Relaxed structures: Pnma SrCO3(101) on Pbcn BiVO4(010)

1 cell of SrCO3(101) on 2 of BiVO4(010), with [010] along [100]; the film is strained by +2.3% and −1.8% in the plane and +0.6% along its normal. The learned potential PET-MAD placed the film on the substrate, for up to three pairs of terminations. DFT then relaxed up to 6 Å on each side of the interface, with the rest of the substrate held and the rest of the film rigid, and the same atoms of each slab alone.

The interface (16 Bi, 16 C, 112 O, 16 Sr and 16 V atoms), relaxed in r2SCAN+rVV10:
176
Lattice="5.0138 0 0 0 10.5134 0 0 0 56" pbc="T T F"
O 3.266 0.197 6.711
O 1.741 2.43 6.717
O 3.266 5.453 6.711
O 1.741 7.686 6.717
V 2.506 1.311 7.666
Bi 0.001 3.939 7.686
V 2.506 6.568 7.666
Bi 0.001 9.196 7.686
O 1.23 0.415 8.584
O 3.788 2.207 8.579
O 1.23 5.672 8.584
O 3.788 7.463 8.579
O 1.199 3.08 9.43
O 3.816 4.799 9.427
O 1.199 8.337 9.43
O 3.816 10.056 9.427
V 2.506 3.944 10.268
V 2.506 9.201 10.268
Bi 0 1.316 10.377
Bi 0 6.572 10.377
O 3.222 2.84 11.3
O 1.792 5.048 11.302
O 3.222 8.097 11.3
O 1.792 10.305 11.302
O 4.276 0.214 12.657
O 0.737 2.415 12.657
O 4.276 5.47 12.657
O 0.737 7.671 12.657
Bi 2.507 3.942 13.552
Bi 2.507 9.199 13.552
V 0 1.314 13.704
V 0 6.571 13.704
O 1.279 0.438 14.56
O 3.735 2.19 14.56
O 1.279 5.695 14.56
O 3.735 7.447 14.56
O 1.279 3.066 15.369
O 3.735 4.819 15.369
O 1.279 8.323 15.369
O 3.735 10.075 15.369
V 0 3.942 16.225
V 0 9.199 16.225
Bi 2.507 1.314 16.378
Bi 2.507 6.571 16.378
O 4.276 2.842 17.273
O 0.737 5.043 17.273
O 4.276 8.099 17.273
O 0.737 10.3 17.273
O 3.244 0.214 18.619
O 1.769 2.415 18.619
O 3.244 5.47 18.619
O 1.769 7.671 18.619
Bi 0 3.942 19.514
Bi 0 9.199 19.514
V 2.507 1.314 19.667
V 2.507 6.571 19.667
O 1.228 0.438 20.523
O 3.786 2.19 20.523
O 1.228 5.695 20.523
O 3.786 7.447 20.523
O 1.228 3.066 21.332
O 3.786 4.819 21.332
O 1.228 8.323 21.332
O 3.786 10.075 21.332
V 2.507 3.942 22.188
V 2.507 9.199 22.188
Bi 0 1.314 22.34
Bi 0 6.571 22.34
O 3.244 2.842 23.235
O 1.769 5.043 23.235
O 3.244 8.099 23.235
O 1.769 10.3 23.235
O 4.281 5.446 24.514
O 4.275 0.196 24.604
O 0.748 2.375 24.599
O 0.7 7.633 24.636
Bi 2.542 3.911 25.445
Bi 2.556 9.258 25.526
V 4.98 6.508 25.621
V 0.012 1.291 25.651
O 1.325 0.465 26.514
O 3.784 2.222 26.471
O 1.313 5.685 26.461
O 3.711 7.451 26.462
O 3.82 4.946 27.084
O 3.833 10.078 27.255
O 1.347 3.056 27.389
O 1.328 8.323 27.429
V 0.016 4.068 28.048
Bi 2.541 6.62 28.199
V 0.009 9.233 28.245
Bi 2.467 1.382 28.376
O 4.095 3.154 29.059
O 0.699 5.189 29.076
O 4.183 8.181 29.206
O 0.725 10.366 29.271
O 1.591 2.152 30.479
O 3.668 1.655 31.119
C 2.656 2.41 31.197
Sr 0.133 4.117 31.331
O 4.055 6.333 31.737
O 1.266 6.396 31.689
O 2.647 3.462 31.929
Sr 0.169 10.407 31.909
C 0.145 6.93 31.991
O 0.126 8.058 32.647
O 2.653 9.931 32.689
C 2.662 0.426 33.492
Sr 2.667 7.461 33.535
O 1.551 1.017 33.784
O 0.172 3.964 33.799
O 3.769 0.876 33.954
C 0.174 5.084 34.444
Sr 2.688 3.377 34.462
O 1.291 5.619 34.785
O 4.076 5.618 34.798
O 3.807 8.737 35.646
O 1.576 8.768 35.609
Sr 0.19 0.461 35.99
C 2.694 9.24 36.039
O 1.307 2.915 36.503
O 4.083 2.918 36.499
Sr 0.186 6.896 36.814
O 2.692 10.261 36.828
C 0.188 3.407 36.909
O 2.692 6.504 37.528
O 0.189 4.347 37.79
C 2.692 7.445 38.406
O 0.184 0.597 38.484
Sr 2.695 3.95 38.505
O 1.574 7.938 38.813
O 3.811 7.935 38.815
C 0.187 1.597 39.288
Sr 2.694 10.381 39.306
O 1.31 2.07 39.712
O 4.079 2.073 39.709
O 1.574 5.297 40.472
O 3.818 5.298 40.477
C 2.695 5.776 40.895
Sr 0.186 7.502 40.876
O 1.307 9.948 41.369
O 4.083 9.95 41.364
Sr 0.186 3.415 41.68
O 2.692 6.78 41.694
C 0.188 10.44 41.775
O 2.692 3.023 42.394
O 0.189 0.866 42.656
C 2.692 3.965 43.272
O 0.184 7.63 43.35
Sr 2.695 0.47 43.37
O 1.574 4.458 43.679
O 3.811 4.454 43.681
Sr 2.694 6.9 44.171
C 0.187 8.63 44.154
O 1.302 9.112 44.575
O 4.088 9.117 44.577
O 1.586 1.736 45.4
O 3.809 1.737 45.398
C 2.698 2.27 45.746
Sr 0.189 3.964 45.741
O 4.094 6.385 46.248
O 1.298 6.379 46.252
O 2.697 3.395 46.385
C 0.19 6.913 46.625
Sr 0.187 10.438 46.7
O 0.191 7.925 47.418
O 2.7 9.849 47.7
Sr 2.696 7.383 48.148
C 2.697 0.528 48.243
O 0.189 3.944 48.337
O 1.587 1.114 48.473
O 3.804 1.121 48.467
Sr 2.696 3.42 48.82
C 0.189 5.092 48.971
O 1.313 5.613 49.274
O 4.079 5.612 49.273

The strained slab of Pnma SrCO3(101) alone (16 C, 48 O and 16 Sr atoms), relaxed in r2SCAN+rVV10:
80
Lattice="5.0138 0 0 0 10.5134 0 0 0 32" pbc="T T F"
O 1.568 1.74 6.827
O 3.819 1.736 6.83
C 2.694 2.26 7.13
Sr 0.187 3.943 7.258
O 1.298 6.234 7.63
O 4.092 6.251 7.605
O 2.695 3.412 7.759
C 0.19 6.83 7.86
Sr 0.19 10.478 7.944
O 0.193 8.01 8.428
O 2.697 9.934 8.683
Sr 2.698 7.426 9.393
C 2.697 0.434 9.474
O 0.192 3.955 9.694
O 1.586 0.966 9.846
O 3.808 0.964 9.849
Sr 2.699 3.385 10.345
C 0.193 5.078 10.339
O 1.306 5.608 10.693
O 4.093 5.615 10.682
O 1.583 8.744 11.525
O 3.815 8.743 11.527
Sr 0.192 0.454 11.928
C 2.699 9.229 11.94
O 1.314 2.905 12.41
O 4.09 2.908 12.405
Sr 0.193 6.886 12.721
O 2.699 10.251 12.735
C 0.195 3.397 12.816
O 2.699 6.494 13.435
O 0.196 4.337 13.697
C 2.699 7.436 14.313
O 0.191 0.587 14.391
Sr 2.702 3.94 14.411
O 1.58 7.928 14.72
O 3.818 7.925 14.722
C 0.194 1.587 15.195
Sr 2.701 10.371 15.212
O 1.317 2.061 15.618
O 4.085 2.063 15.616
O 1.58 5.287 16.379
O 3.825 5.288 16.383
C 2.701 5.766 16.801
Sr 0.193 7.492 16.782
O 1.314 9.938 17.275
O 4.09 9.941 17.271
Sr 0.193 3.405 17.586
O 2.699 6.771 17.601
C 0.195 10.43 17.681
O 2.699 3.013 18.3
O 0.196 0.856 18.562
C 2.699 3.955 19.178
Sr 2.702 0.46 19.277
O 0.191 7.62 19.256
O 1.58 4.448 19.585
O 3.818 4.444 19.587
Sr 2.701 6.891 20.078
C 0.194 8.62 20.06
O 1.309 9.102 20.482
O 4.095 9.107 20.483
O 1.592 1.726 21.307
O 3.816 1.728 21.304
Sr 0.195 3.954 21.648
C 2.704 2.26 21.652
O 1.305 6.369 22.158
O 4.101 6.375 22.155
O 2.704 3.385 22.291
C 0.197 6.903 22.532
Sr 0.194 10.428 22.607
O 0.198 7.915 23.325
O 2.707 9.839 23.606
C 2.704 0.518 24.149
Sr 2.703 7.373 24.055
O 0.196 3.934 24.244
O 1.594 1.104 24.379
O 3.811 1.111 24.374
Sr 2.703 3.41 24.726
C 0.196 5.082 24.877
O 1.32 5.603 25.18
O 4.085 5.603 25.18
